Relaxed structures from a DFT study of cyclo[CH(O)CH2CH2CHCHCH] adsorbed on Ru(10-15)

They can include metastable forms and reference structures, such as a clean host or a free molecule. Learned potentials proposed many of the starting structures, and made any amorphous part.

A slab (C6H8ORu80), relaxed in rev-vdW-DF2 with the first 40 atoms held:
95
Lattice="12.5651 0 0 -1.1695 10.7792 0 0 0 25" pbc="T T F"
Ru 6.883 0.747 6
Ru 6.591 3.442 6
Ru 6.299 6.136 6
Ru 6.006 8.831 6
Ru 0.308 0.034 6.134
Ru 0.016 2.728 6.134
Ru -0.276 5.423 6.134
Ru -0.569 8.118 6.134
Ru 4.544 1.856 6.803
Ru 4.252 4.551 6.803
Ru 3.96 7.246 6.803
Ru 3.667 9.941 6.803
Ru 10.535 1.143 6.937
Ru 10.242 3.838 6.937
Ru 9.95 6.533 6.937
Ru 9.657 9.227 6.937
Ru 2.498 0.271 7.607
Ru 2.205 2.966 7.607
Ru 1.913 5.661 7.607
Ru 1.621 8.355 7.607
Ru 8.196 2.252 7.741
Ru 7.903 4.947 7.741
Ru 7.611 7.642 7.741
Ru 7.318 10.337 7.741
Ru 0.159 1.381 8.411
Ru -0.134 4.075 8.411
Ru -0.426 6.77 8.411
Ru -0.718 9.465 8.411
Ru 6.149 0.667 8.544
Ru 5.857 3.362 8.544
Ru 5.564 6.057 8.544
Ru 5.272 8.752 8.544
Ru 10.385 2.49 9.214
Ru 10.092 5.185 9.214
Ru 9.8 7.88 9.214
Ru 9.508 10.574 9.214
Ru 3.81 1.777 9.348
Ru 3.518 4.471 9.348
Ru 3.225 7.166 9.348
Ru 2.933 9.861 9.348
Ru 8.351 0.902 10.005
Ru 8.054 3.602 10.001
Ru 7.757 6.299 10.002
Ru 7.469 8.991 10.009
Ru 1.765 0.196 10.116
Ru 1.471 2.882 10.113
Ru 1.178 5.582 10.113
Ru 0.896 8.269 10.12
Ru 5.998 2.018 10.792
Ru 5.702 4.717 10.801
Ru 5.421 7.406 10.796
Ru 5.125 10.097 10.809
Ru 11.975 1.292 10.931
Ru 11.094 9.379 10.937
Ru 11.685 3.997 10.951
Ru 11.394 6.684 10.95
Ru 3.923 0.421 11.643
Ru 3.634 3.121 11.638
Ru 3.343 5.814 11.646
Ru 3.048 8.517 11.649
Ru 9.362 5.13 11.695
Ru 9.044 7.795 11.735
Ru 8.765 10.47 11.733
Ru 9.613 2.408 11.781
Ru 1.578 1.534 12.333
Ru 1.306 4.234 12.324
Ru 0.995 6.919 12.337
Ru 0.704 9.618 12.324
Ru 7.563 0.839 12.486
Ru 7.262 3.503 12.476
Ru 6.955 6.225 12.468
Ru 6.674 8.9 12.475
Ru 11.909 2.635 13.111
Ru 11.63 5.349 13.148
Ru 11.294 8.06 13.091
Ru 11.008 10.716 13.08
Ru 5.266 1.934 13.235
Ru 5.017 4.635 13.232
Ru 4.728 7.331 13.229
Ru 4.433 10.026 13.239
O 8.683 2.366 13.701
H 8.735 5.162 14.222
C 9.329 2.466 15.014
C 10.852 2.554 14.956
C 11.486 3.849 15.127
C 10.742 5.088 15.091
C 9.226 5.005 15.208
H 9.055 1.529 15.526
H 11.343 1.734 15.499
H -0.084 3.868 15.578
H 7.647 3.611 15.737
H 11.207 5.907 15.658
C 8.749 3.662 15.769
H 8.858 5.834 15.833
H 9.056 3.562 16.826

A slab (C6H8ORu80), relaxed in rev-vdW-DF2 with the first 40 atoms held:
95
Lattice="12.5651 0 0 -1.1695 10.7792 0 0 0 25" pbc="T T F"
Ru 6.883 0.747 6
Ru 6.591 3.442 6
Ru 6.299 6.136 6
Ru 6.006 8.831 6
Ru 0.308 0.034 6.134
Ru 0.016 2.728 6.134
Ru -0.276 5.423 6.134
Ru -0.569 8.118 6.134
Ru 4.544 1.856 6.803
Ru 4.252 4.551 6.803
Ru 3.96 7.246 6.803
Ru 3.667 9.941 6.803
Ru 10.535 1.143 6.937
Ru 10.242 3.838 6.937
Ru 9.95 6.533 6.937
Ru 9.657 9.227 6.937
Ru 2.498 0.271 7.607
Ru 2.205 2.966 7.607
Ru 1.913 5.661 7.607
Ru 1.621 8.355 7.607
Ru 8.196 2.252 7.741
Ru 7.903 4.947 7.741
Ru 7.611 7.642 7.741
Ru 7.318 10.337 7.741
Ru 0.159 1.381 8.411
Ru -0.134 4.075 8.411
Ru -0.426 6.77 8.411
Ru -0.718 9.465 8.411
Ru 6.149 0.667 8.544
Ru 5.857 3.362 8.544
Ru 5.564 6.057 8.544
Ru 5.272 8.752 8.544
Ru 10.385 2.49 9.214
Ru 10.092 5.185 9.214
Ru 9.8 7.88 9.214
Ru 9.508 10.574 9.214
Ru 3.81 1.777 9.348
Ru 3.518 4.471 9.348
Ru 3.225 7.166 9.348
Ru 2.933 9.861 9.348
Ru 8.349 0.905 10.008
Ru 8.054 3.605 10.007
Ru 7.762 6.295 10.01
Ru 7.473 8.991 10.01
Ru 1.758 0.184 10.115
Ru 1.479 2.883 10.12
Ru 1.181 5.579 10.12
Ru 0.889 8.273 10.117
Ru 6.001 2.014 10.793
Ru 5.712 4.713 10.795
Ru 5.42 7.406 10.794
Ru 5.126 10.098 10.794
Ru 11.969 1.309 10.931
Ru 11.677 3.993 10.942
Ru 11.382 6.703 10.957
Ru 11.105 9.383 10.97
Ru 3.927 0.432 11.644
Ru 3.635 3.122 11.647
Ru 3.344 5.812 11.64
Ru 3.053 8.506 11.642
Ru 9.616 2.406 11.727
Ru 9.336 5.103 11.73
Ru 9.052 7.801 11.709
Ru 8.754 10.503 11.713
Ru 1.602 1.537 12.306
Ru 1.278 4.226 12.327
Ru 0.987 6.922 12.332
Ru 0.744 9.594 12.319
Ru 7.547 0.823 12.471
Ru 7.256 3.513 12.47
Ru 6.963 6.208 12.473
Ru 6.667 8.906 12.471
Ru 11.845 2.648 13.102
Ru 11.6 5.318 13.086
Ru 12.266 0.025 13.22
Ru 5.322 1.943 13.231
Ru 5.029 4.635 13.232
Ru 4.737 7.331 13.229
Ru 11.342 8.03 13.152
Ru 4.444 10.028 13.227
H 8.876 9.597 14.389
O 10.556 7.858 14.908
C 11.585 1.196 15.034
C 0.291 0.554 15.239
H 9.439 0.966 15.204
H 11.606 2.317 15.171
C -0.854 9.92 15.235
H 1.215 1.134 15.313
H 0.114 9.424 15.36
C 9.172 9.797 15.439
C 10.357 0.541 15.645
C 10.522 9.083 15.652
H 8.401 9.329 16.069
H 10.34 0.79 16.724
H 10.636 8.805 16.723

A slab (C6H8ORu80), relaxed in rev-vdW-DF2 with the first 40 atoms held:
95
Lattice="12.5651 0 0 -1.1695 10.7792 0 0 0 25" pbc="T T F"
Ru 6.883 0.747 6
Ru 6.591 3.442 6
Ru 6.299 6.136 6
Ru 6.006 8.831 6
Ru 0.308 0.034 6.134
Ru 0.016 2.728 6.134
Ru -0.276 5.423 6.134
Ru -0.569 8.118 6.134
Ru 4.544 1.856 6.803
Ru 4.252 4.551 6.803
Ru 3.96 7.246 6.803
Ru 3.667 9.941 6.803
Ru 10.535 1.143 6.937
Ru 10.242 3.838 6.937
Ru 9.95 6.533 6.937
Ru 9.657 9.227 6.937
Ru 2.498 0.271 7.607
Ru 2.205 2.966 7.607
Ru 1.913 5.661 7.607
Ru 1.621 8.355 7.607
Ru 8.196 2.252 7.741
Ru 7.903 4.947 7.741
Ru 7.611 7.642 7.741
Ru 7.318 10.337 7.741
Ru 0.159 1.381 8.411
Ru -0.134 4.075 8.411
Ru -0.426 6.77 8.411
Ru -0.718 9.465 8.411
Ru 6.149 0.667 8.544
Ru 5.857 3.362 8.544
Ru 5.564 6.057 8.544
Ru 5.272 8.752 8.544
Ru 10.385 2.49 9.214
Ru 10.092 5.185 9.214
Ru 9.8 7.88 9.214
Ru 9.508 10.574 9.214
Ru 3.81 1.777 9.348
Ru 3.518 4.471 9.348
Ru 3.225 7.166 9.348
Ru 2.933 9.861 9.348
Ru 8.349 0.904 10.009
Ru 8.069 3.602 10.014
Ru 7.749 6.287 9.989
Ru 7.483 8.987 10.017
Ru 1.766 0.19 10.114
Ru 1.474 2.89 10.117
Ru 1.181 5.579 10.111
Ru 0.888 8.278 10.105
Ru 5.999 2.008 10.792
Ru 5.7 4.714 10.799
Ru 5.402 7.402 10.796
Ru 5.123 10.103 10.791
Ru 11.969 1.305 10.938
Ru 11.413 6.697 10.947
Ru 11.095 9.386 10.942
Ru 11.67 4.001 10.956
Ru 3.924 0.428 11.637
Ru 3.631 3.116 11.646
Ru 3.341 5.81 11.637
Ru 3.058 8.516 11.641
Ru 9.627 2.398 11.744
Ru 9.057 7.801 11.738
Ru 8.752 10.494 11.738
Ru 9.346 5.082 11.772
Ru 1.579 1.54 12.323
Ru 1.294 4.226 12.335
Ru 1.036 6.934 12.317
Ru 0.71 9.611 12.326
Ru 7.55 0.817 12.474
Ru 7.233 3.472 12.462
Ru 6.929 6.203 12.503
Ru 6.652 8.934 12.466
Ru 11.891 2.633 13.091
Ru 11.668 5.366 13.12
Ru 11.013 10.762 13.086
Ru 5.308 1.936 13.232
Ru 5.008 4.622 13.231
Ru 4.727 7.329 13.228
Ru 11.408 8.099 13.154
Ru 4.435 10.022 13.231
O 8.768 6.214 13.467
H 8.727 8.691 14.62
C 9.111 5.793 14.832
H 8.59 4.833 14.991
C 10.608 5.6 14.952
C 11.379 6.814 15.163
C 10.754 8.115 15.205
C 9.252 8.225 15.474
H 10.896 4.727 15.555
H -0.171 6.718 15.555
H 7.509 6.943 15.713
H 11.367 8.888 15.686
C 8.607 6.871 15.785
H 9.098 8.914 16.321
H 8.855 6.545 16.81

A slab (C6H8ORu80), relaxed in rev-vdW-DF2 with the first 40 atoms held:
95
Lattice="12.5651 0 0 -1.1695 10.7792 0 0 0 25" pbc="T T F"
Ru 6.883 0.747 6
Ru 6.591 3.442 6
Ru 6.299 6.136 6
Ru 6.006 8.831 6
Ru 0.308 0.034 6.134
Ru 0.016 2.728 6.134
Ru -0.276 5.423 6.134
Ru -0.569 8.118 6.134
Ru 4.544 1.856 6.803
Ru 4.252 4.551 6.803
Ru 3.96 7.246 6.803
Ru 3.667 9.941 6.803
Ru 10.535 1.143 6.937
Ru 10.242 3.838 6.937
Ru 9.95 6.533 6.937
Ru 9.657 9.227 6.937
Ru 2.498 0.271 7.607
Ru 2.205 2.966 7.607
Ru 1.913 5.661 7.607
Ru 1.621 8.355 7.607
Ru 8.196 2.252 7.741
Ru 7.903 4.947 7.741
Ru 7.611 7.642 7.741
Ru 7.318 10.337 7.741
Ru 0.159 1.381 8.411
Ru -0.134 4.075 8.411
Ru -0.426 6.77 8.411
Ru -0.718 9.465 8.411
Ru 6.149 0.667 8.544
Ru 5.857 3.362 8.544
Ru 5.564 6.057 8.544
Ru 5.272 8.752 8.544
Ru 10.385 2.49 9.214
Ru 10.092 5.185 9.214
Ru 9.8 7.88 9.214
Ru 9.508 10.574 9.214
Ru 3.81 1.777 9.348
Ru 3.518 4.471 9.348
Ru 3.225 7.166 9.348
Ru 2.933 9.861 9.348
Ru 8.351 0.907 10.01
Ru 8.054 3.603 10.005
Ru 7.762 6.292 10.008
Ru 7.472 8.99 10.009
Ru 1.765 0.195 10.107
Ru 1.475 2.891 10.118
Ru 1.179 5.582 10.128
Ru 0.895 8.275 10.114
Ru 6.006 2.015 10.792
Ru 5.708 4.713 10.795
Ru 5.421 7.405 10.793
Ru 5.127 10.101 10.796
Ru 11.983 1.298 10.95
Ru 11.085 9.364 10.934
Ru 11.674 3.991 10.953
Ru 11.38 6.693 10.955
Ru 3.93 0.422 11.645
Ru 3.642 3.131 11.642
Ru 3.337 5.815 11.647
Ru 3.049 8.508 11.647
Ru 9.629 2.414 11.723
Ru 9.338 5.099 11.732
Ru 9.041 7.79 11.719
Ru 8.752 10.493 11.705
Ru 1.624 1.56 12.299
Ru 1.28 4.224 12.334
Ru 0.966 6.943 12.338
Ru 0.731 9.607 12.296
Ru 7.548 0.822 12.473
Ru 7.258 3.514 12.47
Ru 6.962 6.21 12.473
Ru 6.667 8.903 12.472
Ru 11.592 5.355 13.1
Ru 11.288 8.064 13.143
Ru 11.069 10.726 13.132
Ru 5.323 1.942 13.226
Ru 11.92 2.633 13.159
Ru 5.029 4.636 13.232
Ru 4.733 7.33 13.229
Ru 4.449 10.026 13.231
O 10.253 9.407 14.51
H 9.823 0.949 14.605
C 0.403 0.312 15.127
C 0.16 1.741 15.187
H 1.448 0.007 15.252
C 11.416 2.282 15.29
H 1.027 2.396 15.318
C 10.277 1.303 15.549
H 11.321 3.287 15.715
C 10.752 10.126 15.68
H 9.465 1.816 16.087
C 10.762 0.082 16.352
H 11.197 9.393 16.376
H 8.763 10.152 16.502
H 11.111 0.408 17.347

A slab (C6H8ORu80), relaxed in rev-vdW-DF2 with the first 40 atoms held:
95
Lattice="12.5651 0 0 -1.1695 10.7792 0 0 0 25" pbc="T T F"
Ru 6.883 0.747 6
Ru 6.591 3.442 6
Ru 6.299 6.136 6
Ru 6.006 8.831 6
Ru 0.308 0.034 6.134
Ru 0.016 2.728 6.134
Ru -0.276 5.423 6.134
Ru -0.569 8.118 6.134
Ru 4.544 1.856 6.803
Ru 4.252 4.551 6.803
Ru 3.96 7.246 6.803
Ru 3.667 9.941 6.803
Ru 10.535 1.143 6.937
Ru 10.242 3.838 6.937
Ru 9.95 6.533 6.937
Ru 9.657 9.227 6.937
Ru 2.498 0.271 7.607
Ru 2.205 2.966 7.607
Ru 1.913 5.661 7.607
Ru 1.621 8.355 7.607
Ru 8.196 2.252 7.741
Ru 7.903 4.947 7.741
Ru 7.611 7.642 7.741
Ru 7.318 10.337 7.741
Ru 0.159 1.381 8.411
Ru -0.134 4.075 8.411
Ru -0.426 6.77 8.411
Ru -0.718 9.465 8.411
Ru 6.149 0.667 8.544
Ru 5.857 3.362 8.544
Ru 5.564 6.057 8.544
Ru 5.272 8.752 8.544
Ru 10.385 2.49 9.214
Ru 10.092 5.185 9.214
Ru 9.8 7.88 9.214
Ru 9.508 10.574 9.214
Ru 3.81 1.777 9.348
Ru 3.518 4.471 9.348
Ru 3.225 7.166 9.348
Ru 2.933 9.861 9.348
Ru 8.346 0.907 10.009
Ru 8.053 3.598 9.995
Ru 7.755 6.297 10.006
Ru 7.471 8.989 10.006
Ru 1.768 0.191 10.106
Ru 1.476 2.883 10.111
Ru 1.178 5.581 10.108
Ru 0.896 8.28 10.11
Ru 6.005 2.004 10.803
Ru 5.71 4.719 10.785
Ru 5.423 7.406 10.798
Ru 5.129 10.104 10.798
Ru 11.973 1.3 10.931
Ru 11.674 3.997 10.938
Ru 11.386 6.686 10.938
Ru 11.093 9.383 10.932
Ru 3.631 3.114 11.61
Ru 3.325 5.826 11.626
Ru 3.926 0.424 11.656
Ru 9.635 2.403 11.73
Ru 9.361 5.106 11.693
Ru 9.05 7.803 11.731
Ru 3.059 8.503 11.661
Ru 8.747 10.492 11.747
Ru 1.586 1.534 12.315
Ru 1.29 4.224 12.317
Ru 0.997 6.93 12.322
Ru 0.707 9.616 12.319
Ru 7.548 0.804 12.476
Ru 7.267 3.503 12.496
Ru 6.958 6.222 12.532
Ru 6.678 8.925 12.465
Ru 11.891 2.649 13.081
Ru 11.643 5.354 13.091
Ru 11.306 8.046 13.08
Ru 11.011 10.74 13.079
Ru 4.902 4.582 13.229
Ru 4.69 7.344 13.238
Ru 4.443 10.025 13.223
Ru 5.293 1.92 13.276
H 9.301 5.152 14.103
C 8.224 5.038 14.338
C 7.759 3.703 14.611
C 7.503 6.229 14.665
H 8.56 2.971 14.779
O 5.321 3.329 14.828
H 8.127 7.125 14.768
H 5.344 6.172 15.133
C 6.561 3.561 15.546
C 6.348 6.111 15.649
H 6.708 2.67 16.182
H 6.356 6.973 16.336
C 6.391 4.796 16.438
H 5.485 4.679 17.052
H 7.256 4.825 17.123
